Relaxed structures from a DFT study of an adatom of H on free-standing monolayer GaS

They can include metastable forms and reference structures, such as a clean host or a free molecule. Learned potentials proposed many of the starting structures, and made any amorphous part.

A slab (Ga72HS72, charge +1), relaxed in rev-vdW-DF2:
145
Lattice="21.6599 0 0 -10.83 18.7581 0 0 0 21" pbc="T T F"
S 0.006 2.103 7.646
S 18.043 2.103 7.647
S 7.207 14.574 7.647
S 10.843 14.574 7.645
S -9.006 17.712 7.647
S 5.395 17.712 7.647
S 3.614 2.086 7.674
S 7.222 2.085 7.669
S 10.828 2.085 7.668
S 14.435 2.087 7.672
S -1.805 5.215 7.672
S 1.808 5.216 7.669
S 5.416 5.211 7.669
S 9.025 5.21 7.668
S 12.633 5.212 7.668
S 16.241 5.216 7.668
S -3.61 8.338 7.671
S 0 8.338 7.671
S 3.609 8.337 7.67
S 7.219 8.334 7.668
S 10.83 8.335 7.668
S 14.44 8.337 7.67
S -5.414 11.462 7.671
S -1.805 11.463 7.672
S 1.804 11.462 7.671
S 5.412 11.457 7.668
S 9.025 11.458 7.674
S 12.638 11.457 7.669
S -7.217 14.588 7.673
S -3.609 14.589 7.671
S -0.002 14.589 7.671
S 3.606 14.587 7.671
S -5.409 17.716 7.669
S -1.806 17.715 7.669
S 1.798 17.716 7.668
S 9.025 17.715 7.71
Ga 0.039 0.023 8.694
Ga 18.011 0.022 8.694
Ga -1.805 3.133 8.743
Ga -9.02 15.628 8.743
Ga 5.408 15.628 8.743
Ga 9.025 15.586 8.694
Ga 3.629 0.004 8.757
Ga 7.227 0.004 8.762
Ga 10.823 0.004 8.762
Ga 14.42 0.004 8.755
Ga 1.817 3.14 8.757
Ga 5.426 3.133 8.763
Ga 9.025 3.129 8.762
Ga 12.623 3.133 8.762
Ga 16.231 3.141 8.756
Ga -3.615 6.259 8.762
Ga 0.004 6.259 8.762
Ga 3.617 6.256 8.763
Ga 7.222 6.251 8.762
Ga 10.827 6.251 8.762
Ga 14.432 6.256 8.762
Ga -5.416 9.379 8.764
Ga -1.805 9.381 8.764
Ga 1.805 9.378 8.764
Ga 5.415 9.371 8.762
Ga 9.025 9.366 8.762
Ga 12.634 9.37 8.762
Ga -7.216 12.498 8.762
Ga -3.609 12.504 8.764
Ga -0.002 12.504 8.764
Ga 3.606 12.498 8.762
Ga 7.213 12.487 8.756
Ga 10.835 12.488 8.756
Ga -5.407 15.632 8.762
Ga -1.805 15.632 8.764
Ga 1.797 15.632 8.761
Ga 0.204 0.119 11.143
Ga 17.845 0.118 11.143
Ga 9.025 15.396 11.142
Ga 3.653 0.009 11.222
Ga 7.231 0.005 11.223
Ga 10.819 0.005 11.223
Ga 14.396 0.01 11.22
Ga -1.805 3.137 11.204
Ga 5.43 3.135 11.223
Ga 9.025 3.13 11.223
Ga 12.619 3.135 11.223
Ga 1.834 3.159 11.222
Ga 16.215 3.159 11.221
Ga -3.615 6.26 11.222
Ga 0.003 6.26 11.222
Ga 3.62 6.259 11.224
Ga 7.223 6.251 11.224
Ga 10.826 6.251 11.223
Ga 14.43 6.26 11.223
Ga -5.416 9.379 11.225
Ga -1.805 9.381 11.225
Ga 1.805 9.379 11.225
Ga 5.414 9.367 11.223
Ga 9.025 9.361 11.223
Ga 12.635 9.367 11.223
Ga -7.216 12.498 11.222
Ga -3.608 12.504 11.225
Ga -0.002 12.504 11.225
Ga 3.605 12.498 11.222
Ga 7.205 12.464 11.222
Ga 10.843 12.464 11.221
Ga -9.016 15.626 11.204
Ga -5.406 15.632 11.222
Ga -1.805 15.632 11.225
Ga 1.797 15.631 11.221
Ga 5.405 15.626 11.203
S 9.024 17.716 11.991
S 0.009 2.102 12.323
S 3.617 2.089 12.314
S 7.223 2.085 12.319
S 10.827 2.085 12.319
S 14.432 2.089 12.314
S 18.04 2.102 12.321
S -1.806 5.203 12.308
S 1.81 5.221 12.321
S 5.418 5.212 12.319
S 9.025 5.21 12.318
S 12.632 5.213 12.319
S 16.239 5.221 12.321
S -3.61 8.336 12.319
S -0.001 8.336 12.319
S 3.61 8.337 12.32
S 7.219 8.333 12.319
S 10.83 8.333 12.32
S 14.44 8.337 12.32
S -5.415 11.464 12.319
S -1.805 11.463 12.319
S 1.805 11.464 12.318
S 5.408 11.453 12.322
S 9.024 11.454 12.314
S 12.641 11.454 12.321
S -7.227 14.593 12.308
S -3.611 14.589 12.319
S 0.001 14.589 12.318
S 3.616 14.593 12.308
S 7.209 14.573 12.32
S 10.84 14.573 12.322
S -9.006 17.715 12.322
S -5.403 17.715 12.322
S -1.805 17.716 12.32
S 1.793 17.715 12.32
S 5.394 17.715 12.32
H 9.023 17.715 13.355

A slab (Ga128HS128, charge +1), relaxed in r2SCAN+rVV10:
257
Lattice="28.617 0 0 -14.3085 24.783 0 0 0 21" pbc="T T F"
S 0.006 2.084 7.673
S 3.583 2.068 7.702
S 7.158 2.067 7.696
S 10.733 2.066 7.697
S 14.307 2.066 7.697
S 17.881 2.067 7.696
S 21.456 2.069 7.7
S 25.033 2.084 7.675
S -1.789 5.168 7.699
S 1.793 5.169 7.697
S 5.369 5.166 7.696
S 8.945 5.164 7.697
S 12.52 5.164 7.696
S 16.095 5.164 7.697
S 19.67 5.166 7.696
S 23.246 5.17 7.695
S -3.578 8.263 7.698
S 0 8.263 7.698
S 3.579 8.264 7.698
S 7.155 8.262 7.697
S 10.732 8.261 7.696
S 14.308 8.261 7.696
S 17.884 8.262 7.697
S 21.461 8.264 7.698
S -5.366 11.359 7.699
S -1.789 11.359 7.699
S 1.789 11.359 7.699
S 5.366 11.359 7.698
S 8.943 11.357 7.697
S 12.52 11.356 7.696
S 16.097 11.357 7.697
S 19.674 11.359 7.698
S -7.154 14.456 7.699
S -3.577 14.457 7.699
S 0 14.457 7.699
S 3.577 14.456 7.699
S 7.152 14.454 7.697
S 10.73 14.452 7.696
S 14.309 14.452 7.696
S 17.887 14.454 7.697
S 8.939 17.547 7.695
S 12.519 17.548 7.701
S 16.1 17.547 7.696
S -8.941 17.553 7.697
S -5.365 17.554 7.699
S -1.789 17.555 7.699
S 1.788 17.554 7.699
S 5.364 17.553 7.698
S 7.15 20.649 7.698
S 10.718 20.638 7.674
S 14.321 20.637 7.673
S -10.728 20.65 7.699
S -7.152 20.652 7.698
S -3.577 20.652 7.699
S -0.001 20.652 7.699
S 3.575 20.652 7.697
S -12.501 23.746 7.675
S 8.923 23.747 7.674
S 12.52 23.75 7.736
S -8.935 23.751 7.696
S -5.362 23.751 7.698
S -1.789 23.75 7.698
S 1.785 23.75 7.697
S 5.357 23.751 7.695
Ga 0.038 0.023 8.707
Ga 25.002 0.022 8.706
Ga 12.52 21.64 8.706
Ga 3.598 0.004 8.765
Ga 7.167 0.004 8.772
Ga 10.735 0.002 8.773
Ga 14.305 0.002 8.773
Ga 17.873 0.004 8.771
Ga 21.441 0.004 8.763
Ga -1.788 3.106 8.752
Ga 1.802 3.113 8.765
Ga 5.381 3.106 8.772
Ga 8.95 3.101 8.772
Ga 12.52 3.101 8.772
Ga 16.09 3.102 8.772
Ga 19.659 3.107 8.771
Ga 23.236 3.114 8.764
Ga -3.583 6.205 8.77
Ga 0.005 6.205 8.771
Ga 3.587 6.204 8.772
Ga 7.161 6.2 8.772
Ga 10.734 6.197 8.772
Ga 14.306 6.197 8.772
Ga 17.879 6.2 8.772
Ga 21.452 6.204 8.771
Ga -5.368 9.297 8.773
Ga -1.789 9.298 8.773
Ga 1.791 9.297 8.773
Ga 5.37 9.296 8.773
Ga 8.945 9.292 8.772
Ga 12.52 9.291 8.772
Ga 16.095 9.292 8.772
Ga 19.67 9.296 8.773
Ga -7.155 12.391 8.774
Ga -3.577 12.393 8.774
Ga 0 12.393 8.774
Ga 3.578 12.391 8.774
Ga 7.154 12.387 8.773
Ga 10.732 12.383 8.772
Ga 14.308 12.383 8.772
Ga 17.886 12.387 8.773
Ga -8.941 15.485 8.773
Ga -5.364 15.489 8.774
Ga -1.789 15.489 8.774
Ga 1.787 15.489 8.774
Ga 5.364 15.485 8.773
Ga 8.94 15.476 8.772
Ga 12.52 15.471 8.772
Ga 16.099 15.476 8.771
Ga -10.726 18.577 8.771
Ga -7.15 18.585 8.773
Ga -3.576 18.587 8.774
Ga -0.001 18.587 8.774
Ga 3.573 18.585 8.773
Ga 7.148 18.577 8.77
Ga 10.724 18.567 8.765
Ga 14.315 18.568 8.764
Ga -12.514 21.68 8.752
Ga -8.932 21.685 8.771
Ga -5.361 21.685 8.773
Ga -1.789 21.686 8.774
Ga 1.784 21.686 8.773
Ga 5.354 21.685 8.77
Ga 8.935 21.68 8.751
Ga 0.195 0.113 11.132
Ga 24.844 0.113 11.132
Ga 12.52 21.46 11.132
Ga 3.621 0.009 11.207
Ga 7.171 0.006 11.21
Ga 10.736 0.003 11.211
Ga 14.304 0.003 11.211
Ga 17.868 0.005 11.209
Ga 21.418 0.01 11.205
Ga -1.788 3.11 11.19
Ga 1.818 3.131 11.207
Ga 5.385 3.109 11.21
Ga 8.951 3.102 11.21
Ga 12.52 3.101 11.21
Ga 16.089 3.103 11.21
Ga 19.654 3.109 11.209
Ga 23.221 3.131 11.206
Ga -3.583 6.206 11.207
Ga 0.004 6.206 11.207
Ga 3.591 6.208 11.21
Ga 7.162 6.201 11.21
Ga 10.734 6.197 11.21
Ga 14.306 6.197 11.21
Ga 17.878 6.201 11.21
Ga 21.449 6.208 11.209
Ga -5.368 9.297 11.211
Ga -1.789 9.298 11.211
Ga 1.791 9.297 11.211
Ga 5.37 9.296 11.211
Ga 8.945 9.292 11.21
Ga 12.52 9.29 11.21
Ga 16.094 9.292 11.21
Ga 19.67 9.296 11.211
Ga -7.155 12.391 11.212
Ga -3.577 12.393 11.212
Ga 0 12.393 11.212
Ga 3.578 12.391 11.212
Ga 7.154 12.386 11.211
Ga 10.732 12.382 11.21
Ga 14.308 12.382 11.21
Ga 17.886 12.386 11.211
Ga -8.941 15.485 11.211
Ga -5.365 15.489 11.212
Ga -1.789 15.489 11.212
Ga 1.788 15.489 11.212
Ga 5.364 15.485 11.211
Ga 8.939 15.472 11.21
Ga 12.52 15.467 11.209
Ga 16.1 15.471 11.21
Ga 10.716 18.545 11.207
Ga 14.322 18.545 11.207
Ga -10.726 18.578 11.207
Ga -7.151 18.585 11.211
Ga -3.576 18.587 11.212
Ga -0.001 18.587 11.212
Ga 3.573 18.585 11.211
Ga 7.148 18.578 11.207
Ga -12.51 21.679 11.19
Ga -8.932 21.685 11.208
Ga -5.361 21.685 11.211
Ga -1.789 21.686 11.212
Ga 1.784 21.686 11.211
Ga 5.355 21.684 11.207
Ga 8.931 21.679 11.189
S 12.519 23.75 11.976
S 0.008 2.081 12.29
S 3.585 2.07 12.281
S 7.16 2.067 12.287
S 10.733 2.066 12.286
S 14.307 2.066 12.286
S 17.88 2.067 12.287
S 21.454 2.07 12.281
S 25.031 2.081 12.288
S -1.789 5.156 12.275
S 1.794 5.174 12.288
S 5.37 5.167 12.287
S 8.945 5.165 12.286
S 12.52 5.164 12.286
S 16.094 5.165 12.286
S 19.669 5.167 12.287
S 23.245 5.174 12.288
S -3.577 8.26 12.286
S -0.001 8.26 12.286
S 3.58 8.264 12.286
S 7.156 8.262 12.286
S 10.732 8.261 12.286
S 14.308 8.261 12.286
S 17.884 8.262 12.286
S 21.46 8.264 12.286
S -5.366 11.359 12.287
S -1.789 11.358 12.287
S 1.789 11.359 12.287
S 5.366 11.359 12.287
S 8.943 11.357 12.286
S 12.52 11.356 12.287
S 16.097 11.357 12.286
S 19.674 11.359 12.287
S -7.155 14.457 12.287
S -3.577 14.457 12.287
S 0 14.457 12.287
S 3.577 14.457 12.287
S 7.152 14.453 12.288
S 10.73 14.451 12.287
S 14.309 14.451 12.287
S 17.887 14.453 12.288
S 8.936 17.544 12.288
S 12.519 17.545 12.28
S 16.103 17.544 12.288
S -8.943 17.555 12.286
S -5.366 17.555 12.287
S -1.789 17.555 12.287
S 1.789 17.555 12.287
S 5.366 17.555 12.286
S 10.721 20.638 12.288
S 14.318 20.637 12.289
S -10.738 20.656 12.275
S -7.155 20.652 12.286
S -3.577 20.653 12.287
S 0 20.653 12.287
S 3.578 20.653 12.286
S 7.16 20.656 12.275
S -12.502 23.749 12.289
S 5.353 23.75 12.287
S 8.924 23.749 12.287
S -8.931 23.75 12.288
S -5.361 23.751 12.286
S -1.789 23.751 12.287
S 1.784 23.751 12.288
H 12.518 23.749 13.327

A slab (Ga72HS72, net moment 1 μB), relaxed in rev-vdW-DF2:
145
Lattice="21.6599 0 0 -10.83 18.7581 0 0 0 21" pbc="T T F"
S 18.055 2.153 7.516
S 5.357 17.677 7.514
S 3.603 2.083 7.631
S 7.211 2.085 7.617
S 10.82 2.086 7.597
S 14.436 2.087 7.586
S -1.799 5.217 7.618
S 1.802 5.202 7.631
S 5.41 5.211 7.623
S 9.018 5.215 7.61
S 12.629 5.218 7.597
S 16.237 5.232 7.593
S -3.61 8.344 7.611
S 0.003 8.337 7.621
S 3.61 8.337 7.627
S 7.218 8.341 7.623
S 10.825 8.344 7.616
S 14.435 8.35 7.607
S -5.42 11.469 7.621
S -1.806 11.464 7.617
S 1.807 11.461 7.621
S 5.421 11.471 7.632
S 9.021 11.469 7.63
S 12.629 11.476 7.625
S -7.229 14.595 7.635
S -3.618 14.59 7.622
S -0.006 14.586 7.611
S 3.608 14.581 7.619
S -5.43 17.715 7.626
S -1.819 17.714 7.607
S 1.783 17.712 7.594
S 8.993 17.734 7.642
S -0.002 2.059 7.676
S 7.24 14.603 7.676
S 10.81 14.613 7.69
S -9.055 17.722 7.688
Ga 17.936 0.064 8.602
Ga 3.61 0.007 8.731
Ga 7.214 -0.001 8.707
Ga 10.82 0.002 8.692
Ga 1.807 3.125 8.736
Ga 5.412 3.127 8.715
Ga 9.023 3.128 8.698
Ga 12.632 3.128 8.681
Ga 16.249 3.134 8.667
Ga 19.834 3.131 8.705
Ga -0.001 6.255 8.717
Ga 3.607 6.252 8.717
Ga 7.218 6.254 8.71
Ga 10.827 6.254 8.698
Ga 14.434 6.261 8.692
Ga 18.044 6.257 8.698
Ga -5.417 9.38 8.704
Ga -1.805 9.38 8.708
Ga 1.804 9.38 8.715
Ga 5.415 9.382 8.718
Ga 9.023 9.381 8.716
Ga 12.632 9.384 8.706
Ga -7.222 12.507 8.72
Ga -3.61 12.505 8.711
Ga -0.001 12.505 8.709
Ga 3.607 12.505 8.718
Ga 7.223 12.504 8.738
Ga 10.823 12.501 8.73
Ga -5.418 15.633 8.72
Ga -1.807 15.633 8.704
Ga 1.799 15.635 8.698
Ga 5.401 15.648 8.705
Ga 3.607 18.75 8.666
Ga -9.02 15.629 8.751
Ga 9.011 15.688 8.775
Ga 10.775 18.741 8.774
Ga 18.007 0.024 11.065
Ga 12.635 3.127 11.14
Ga 16.252 3.122 11.128
Ga 3.617 18.754 11.128
Ga 3.654 0.007 11.186
Ga 7.234 0 11.166
Ga 10.831 0.002 11.151
Ga 1.813 3.126 11.193
Ga 5.42 3.129 11.176
Ga 9.029 3.128 11.158
Ga 19.83 3.114 11.167
Ga -0.004 6.249 11.175
Ga 10.831 6.249 11.158
Ga 18.044 6.249 11.158
Ga 3.609 6.252 11.177
Ga 7.221 6.252 11.169
Ga 14.439 6.251 11.151
Ga -5.412 9.372 11.165
Ga -1.804 9.376 11.168
Ga 1.804 9.38 11.175
Ga 5.415 9.381 11.178
Ga 9.025 9.374 11.177
Ga 12.643 9.366 11.166
Ga -7.209 12.494 11.181
Ga -3.603 12.501 11.171
Ga 0.003 12.506 11.168
Ga 3.612 12.51 11.176
Ga 7.224 12.501 11.195
Ga 10.846 12.461 11.186
Ga -8.992 15.613 11.205
Ga -5.4 15.628 11.181
Ga -1.797 15.633 11.165
Ga 1.805 15.639 11.158
Ga 9.054 15.61 11.245
Ga 5.413 15.661 11.167
Ga -10.796 18.742 11.244
S 10.836 2.086 12.242
S 14.443 2.082 12.213
S 18.027 2.08 12.244
S 12.636 5.205 12.242
S 16.237 5.209 12.239
S 1.802 17.723 12.238
S 5.407 17.739 12.245
S -0.009 2.09 12.277
S 3.622 2.087 12.282
S 7.229 2.085 12.257
S -1.813 5.204 12.253
S 1.803 5.213 12.275
S 5.418 5.213 12.266
S 9.028 5.209 12.254
S -3.608 8.331 12.256
S -0.001 8.335 12.265
S 3.609 8.337 12.267
S 7.219 8.333 12.267
S 10.834 8.329 12.258
S 14.444 8.327 12.255
S 12.653 11.438 12.275
S -5.404 11.452 12.264
S -1.799 11.46 12.261
S 1.806 11.465 12.265
S 5.413 11.463 12.276
S 9.028 11.451 12.285
S 10.871 14.533 12.289
S -7.191 14.573 12.289
S -3.595 14.585 12.263
S 0.006 14.591 12.256
S 3.611 14.6 12.253
S 7.209 14.596 12.279
S -8.956 17.708 12.29
S -5.384 17.713 12.274
S -1.795 17.717 12.255
S 9.255 17.583 12.584
H 10.181 17.048 13.486

A slab (Ga128HS128, net moment 1 μB), relaxed in r2SCAN+rVV10:
257
Lattice="28.617 0 0 -14.3085 24.783 0 0 0 21" pbc="T T F"
S 25.045 2.124 7.546
S 8.894 23.717 7.546
S 10.726 2.065 7.638
S 14.302 2.065 7.629
S 17.878 2.066 7.618
S 21.46 2.067 7.614
S -1.782 5.168 7.645
S 8.938 5.163 7.644
S 12.514 5.165 7.635
S 16.091 5.166 7.626
S 19.67 5.169 7.618
S 23.246 5.182 7.618
S -3.574 8.267 7.635
S 0.004 8.259 7.648
S 7.152 8.261 7.649
S 10.728 8.263 7.642
S 14.304 8.265 7.635
S 17.882 8.266 7.629
S 21.46 8.271 7.627
S -5.365 11.363 7.636
S -1.785 11.359 7.642
S 1.791 11.357 7.648
S 8.942 11.361 7.649
S 12.517 11.363 7.644
S 16.094 11.364 7.638
S 19.672 11.366 7.634
S -7.155 14.46 7.641
S -3.576 14.458 7.641
S 0.002 14.455 7.644
S 3.58 14.455 7.648
S 17.884 14.462 7.643
S -5.367 17.556 7.644
S -1.789 17.553 7.641
S 1.79 17.552 7.642
S 5.369 17.552 7.648
S -0.003 20.649 7.636
S 3.574 20.647 7.635
S 7.154 20.644 7.645
S -3.581 20.651 7.641
S -5.372 23.749 7.643
S -1.796 23.749 7.634
S 1.778 23.748 7.627
S 5.346 23.746 7.618
S 0 2.04 7.702
S 3.573 2.063 7.662
S 7.149 2.064 7.651
S 1.787 5.152 7.66
S 5.362 5.161 7.655
S 3.576 8.256 7.653
S 5.367 11.358 7.651
S 7.158 14.46 7.653
S 10.732 14.461 7.655
S 14.306 14.462 7.651
S -8.946 17.558 7.653
S 8.951 17.562 7.66
S 12.519 17.559 7.662
S 16.094 17.564 7.658
S -10.738 20.656 7.666
S -7.159 20.654 7.653
S 10.753 20.665 7.702
S 14.291 20.673 7.718
S -8.952 23.749 7.658
S -12.547 23.755 7.718
S 12.489 23.768 7.667
Ga 24.934 0.061 8.617
Ga 3.579 0.006 8.744
Ga 7.153 -0.001 8.723
Ga 10.729 0 8.712
Ga 14.303 0 8.704
Ga 17.876 0.001 8.696
Ga 1.791 3.094 8.748
Ga 5.364 3.097 8.731
Ga 8.942 3.098 8.718
Ga 12.518 3.099 8.708
Ga 16.095 3.099 8.698
Ga 19.671 3.1 8.687
Ga 23.258 3.105 8.676
Ga 26.808 3.1 8.713
Ga 0 6.196 8.727
Ga 3.574 6.192 8.73
Ga 7.153 6.196 8.723
Ga 10.729 6.197 8.714
Ga 14.306 6.197 8.705
Ga 17.883 6.197 8.698
Ga 21.457 6.203 8.696
Ga 25.035 6.199 8.705
Ga -5.367 9.295 8.707
Ga -1.788 9.294 8.716
Ga 1.788 9.293 8.725
Ga 5.365 9.293 8.725
Ga 8.941 9.294 8.721
Ga 12.518 9.295 8.714
Ga 16.095 9.295 8.708
Ga 19.672 9.298 8.704
Ga -7.154 12.393 8.711
Ga -3.576 12.391 8.714
Ga 0.001 12.391 8.719
Ga 3.578 12.391 8.724
Ga 7.155 12.393 8.725
Ga 10.731 12.392 8.723
Ga 14.308 12.392 8.718
Ga 17.884 12.393 8.712
Ga -8.943 15.489 8.719
Ga -5.365 15.489 8.716
Ga -1.787 15.489 8.716
Ga 1.79 15.489 8.719
Ga 5.366 15.49 8.725
Ga 8.945 15.494 8.73
Ga 12.52 15.491 8.731
Ga 16.097 15.491 8.723
Ga -10.732 18.588 8.734
Ga -7.153 18.587 8.723
Ga -3.576 18.586 8.716
Ga 0.001 18.586 8.714
Ga 3.577 18.587 8.716
Ga 7.154 18.587 8.727
Ga 10.736 18.587 8.748
Ga 14.304 18.583 8.744
Ga -8.944 21.685 8.734
Ga -5.365 21.685 8.719
Ga -1.79 21.685 8.711
Ga 1.786 21.685 8.707
Ga 5.36 21.688 8.705
Ga 8.931 21.702 8.713
Ga 7.151 24.774 8.676
Ga -12.514 21.682 8.764
Ga 12.508 21.741 8.786
Ga 14.254 24.766 8.786
Ga 24.974 0.038 11.04
Ga 10.739 0.001 11.15
Ga 14.309 0.001 11.141
Ga 17.881 0.002 11.133
Ga 12.522 3.099 11.145
Ga 16.098 3.099 11.135
Ga 19.671 3.1 11.123
Ga 23.257 3.096 11.115
Ga 14.309 6.196 11.143
Ga 17.885 6.195 11.135
Ga 21.458 6.198 11.133
Ga 25.031 6.194 11.143
Ga 16.097 9.291 11.145
Ga 19.674 9.292 11.141
Ga 23.25 9.291 11.145
Ga -7.152 12.387 11.149
Ga 17.889 12.385 11.15
Ga -1.784 21.686 11.149
Ga 1.79 21.688 11.145
Ga 5.363 21.693 11.143
Ga 7.158 24.779 11.115
Ga 3.62 0.008 11.177
Ga 7.171 -0.001 11.161
Ga 1.795 3.097 11.183
Ga 5.37 3.101 11.169
Ga 8.947 3.099 11.156
Ga 26.804 3.086 11.152
Ga -0.005 6.192 11.164
Ga 3.575 6.195 11.168
Ga 7.156 6.197 11.161
Ga 10.733 6.196 11.152
Ga -1.79 9.291 11.154
Ga 1.786 9.292 11.162
Ga 5.365 9.293 11.162
Ga 8.943 9.294 11.158
Ga 12.52 9.292 11.152
Ga -3.576 12.389 11.151
Ga 0 12.39 11.157
Ga 3.577 12.392 11.161
Ga 7.154 12.392 11.162
Ga 10.731 12.389 11.161
Ga 14.309 12.387 11.156
Ga -8.937 15.481 11.157
Ga -5.361 15.486 11.154
Ga -1.786 15.488 11.154
Ga 1.79 15.49 11.157
Ga 5.366 15.492 11.162
Ga 8.943 15.491 11.168
Ga 12.52 15.484 11.169
Ga 16.106 15.475 11.161
Ga 14.323 18.546 11.177
Ga -10.72 18.577 11.173
Ga -7.145 18.582 11.16
Ga -3.572 18.585 11.154
Ga 0.003 18.587 11.151
Ga 3.578 18.59 11.154
Ga 7.155 18.593 11.164
Ga 10.735 18.582 11.183
Ga -12.488 21.667 11.196
Ga -8.928 21.681 11.173
Ga -5.356 21.684 11.157
Ga 8.94 21.712 11.152
Ga 12.547 21.672 11.233
Ga -14.284 24.766 11.233
S -0.011 2.071 12.248
S 7.163 2.065 12.235
S 10.737 2.066 12.225
S 14.312 2.067 12.215
S 17.886 2.068 12.206
S 21.462 2.066 12.182
S 25.017 2.058 12.212
S -1.8 5.157 12.222
S 1.786 5.165 12.247
S 5.369 5.166 12.24
S 8.947 5.164 12.231
S 12.523 5.163 12.221
S 16.098 5.163 12.212
S 19.672 5.161 12.206
S 23.24 5.165 12.206
S -3.581 8.259 12.221
S -0.004 8.26 12.234
S 3.576 8.262 12.238
S 7.155 8.262 12.235
S 10.733 8.26 12.228
S 14.31 8.259 12.221
S 17.886 8.258 12.215
S 21.459 8.26 12.215
S -5.365 11.355 12.222
S -1.789 11.357 12.228
S 1.787 11.359 12.234
S 5.365 11.359 12.236
S 8.943 11.357 12.235
S 12.521 11.355 12.231
S 16.1 11.353 12.225
S 19.676 11.354 12.222
S 14.313 14.449 12.235
S 17.894 14.444 12.232
S -7.148 14.45 12.228
S -3.574 14.454 12.227
S 0.001 14.456 12.23
S 3.577 14.458 12.234
S 7.153 14.457 12.238
S 10.73 14.452 12.24
S -8.93 17.543 12.237
S -5.357 17.55 12.231
S 16.116 17.53 12.25
S -1.784 17.553 12.227
S 1.79 17.556 12.228
S 5.365 17.559 12.234
S 8.94 17.556 12.247
S -7.138 20.647 12.237
S -3.568 20.651 12.228
S 0.004 20.654 12.222
S 3.577 20.657 12.221
S 7.153 20.665 12.222
S 10.721 20.659 12.248
S -8.912 23.746 12.25
S -5.351 23.749 12.232
S -1.783 23.751 12.222
S 1.787 23.754 12.215
S 5.358 23.759 12.206
S 8.938 23.773 12.212
S 3.588 2.068 12.258
S 12.523 17.544 12.258
S -10.703 20.636 12.263
S 14.346 20.6 12.261
S -12.456 23.744 12.261
S 12.729 23.63 12.544
H 13.637 23.105 13.454

A slab (Ga72HS72, charge -1), relaxed in rev-vdW-DF2:
145
Lattice="21.6599 0 0 -10.83 18.7581 0 0 0 21" pbc="T T F"
S 0 2.059 7.02
S 7.215 2.086 7.045
S 10.83 2.084 7.046
S 14.444 2.086 7.044
S 5.414 5.206 7.046
S 9.025 5.21 7.045
S 12.635 5.21 7.045
S 16.246 5.206 7.045
S -3.61 8.338 7.041
S 0 8.34 7.041
S 3.61 8.338 7.041
S 7.22 8.337 7.047
S 10.83 8.337 7.044
S 14.44 8.337 7.046
S -5.413 11.462 7.039
S -1.805 11.463 7.043
S 1.805 11.463 7.044
S 5.413 11.462 7.039
S 9.029 11.466 7.043
S 12.631 11.466 7.043
S -3.607 14.588 7.038
S 0 14.589 7.043
S 3.607 14.588 7.037
S -9.047 17.729 7.018
S -1.803 17.715 7.039
S 1.803 17.715 7.038
S 9.046 17.728 7.015
S 3.599 2.079 7.062
S 18.061 2.079 7.062
S -1.809 5.212 7.058
S 1.809 5.212 7.057
S -7.221 14.586 7.054
S 7.222 14.586 7.055
S 10.83 14.602 7.061
S -5.412 17.719 7.055
S 5.412 17.72 7.054
Ga 7.216 -0.002 8.133
Ga 14.444 -0.002 8.132
Ga -1.736 3.087 8.109
Ga 1.737 3.087 8.108
Ga 5.395 3.114 8.137
Ga 9.019 3.123 8.135
Ga 12.641 3.123 8.134
Ga 16.265 3.115 8.136
Ga 0 6.249 8.134
Ga 3.606 6.25 8.135
Ga 7.214 6.249 8.135
Ga 14.445 6.249 8.134
Ga -3.607 6.25 8.135
Ga 10.83 6.253 8.134
Ga -5.411 9.381 8.132
Ga -1.804 9.376 8.133
Ga 1.804 9.376 8.134
Ga 5.411 9.381 8.133
Ga 9.025 9.386 8.133
Ga 12.634 9.386 8.133
Ga -7.22 12.51 8.132
Ga -3.612 12.508 8.131
Ga 0 12.505 8.133
Ga 3.612 12.508 8.131
Ga 7.22 12.51 8.132
Ga 10.83 12.529 8.135
Ga -5.418 15.633 8.131
Ga -1.808 15.632 8.131
Ga 1.809 15.632 8.131
Ga 5.419 15.634 8.13
Ga -9.024 15.711 8.107
Ga 9.025 15.711 8.107
Ga -7.288 18.719 8.106
Ga 7.289 18.719 8.106
Ga 0 18.753 8.132
Ga 10.828 18.756 8.67
Ga 3.574 0.008 10.575
Ga 14.44 -0.002 10.587
Ga 18.089 0.009 10.575
Ga 1.794 3.09 10.576
Ga 5.41 3.123 10.596
Ga 9.021 3.124 10.594
Ga 12.639 3.124 10.593
Ga 16.25 3.123 10.595
Ga 19.866 3.089 10.577
Ga 0 6.246 10.591
Ga -3.609 6.254 10.589
Ga 3.609 6.254 10.59
Ga 7.216 6.25 10.594
Ga 10.83 6.253 10.593
Ga 14.444 6.251 10.593
Ga -5.411 9.381 10.592
Ga -1.803 9.376 10.594
Ga 1.804 9.376 10.594
Ga 5.411 9.381 10.592
Ga 9.025 9.384 10.592
Ga 12.635 9.384 10.592
Ga -7.218 12.506 10.587
Ga -3.612 12.508 10.592
Ga 0 12.505 10.592
Ga 3.612 12.509 10.592
Ga 7.219 12.506 10.587
Ga 10.83 12.512 10.593
Ga -5.421 15.635 10.588
Ga -1.808 15.632 10.592
Ga 1.809 15.632 10.591
Ga 5.422 15.636 10.587
Ga 9.052 15.662 10.576
Ga 12.609 15.661 10.577
Ga -3.609 18.756 10.588
Ga 0 18.753 10.591
S 3.609 2.083 11.69
S 7.221 2.083 11.687
S 10.83 2.082 11.681
S 14.439 2.083 11.686
S 18.05 2.084 11.69
S -1.814 5.211 11.666
S 1.814 5.21 11.666
S 5.415 5.212 11.688
S 9.025 5.211 11.685
S 12.634 5.211 11.684
S 16.244 5.212 11.687
S -3.611 8.34 11.686
S 0 8.338 11.687
S 3.611 8.34 11.686
S 7.219 8.338 11.681
S 10.83 8.337 11.683
S 14.441 8.338 11.681
S -5.413 11.462 11.684
S -1.805 11.464 11.682
S 1.805 11.464 11.681
S 5.413 11.462 11.684
S 9.024 11.463 11.685
S 12.636 11.463 11.685
S -7.224 14.582 11.663
S -3.61 14.59 11.684
S 0.001 14.59 11.68
S 3.611 14.59 11.683
S 7.225 14.581 11.662
S 10.83 14.59 11.689
S -5.41 17.724 11.663
S -1.802 17.714 11.685
S 1.803 17.714 11.684
S 5.411 17.725 11.662
S 0.001 2.273 11.858
S -8.861 17.624 11.856
S 8.862 17.623 11.857
Ga 0.001 0.002 12.42
H -10.83 18.756 13.985
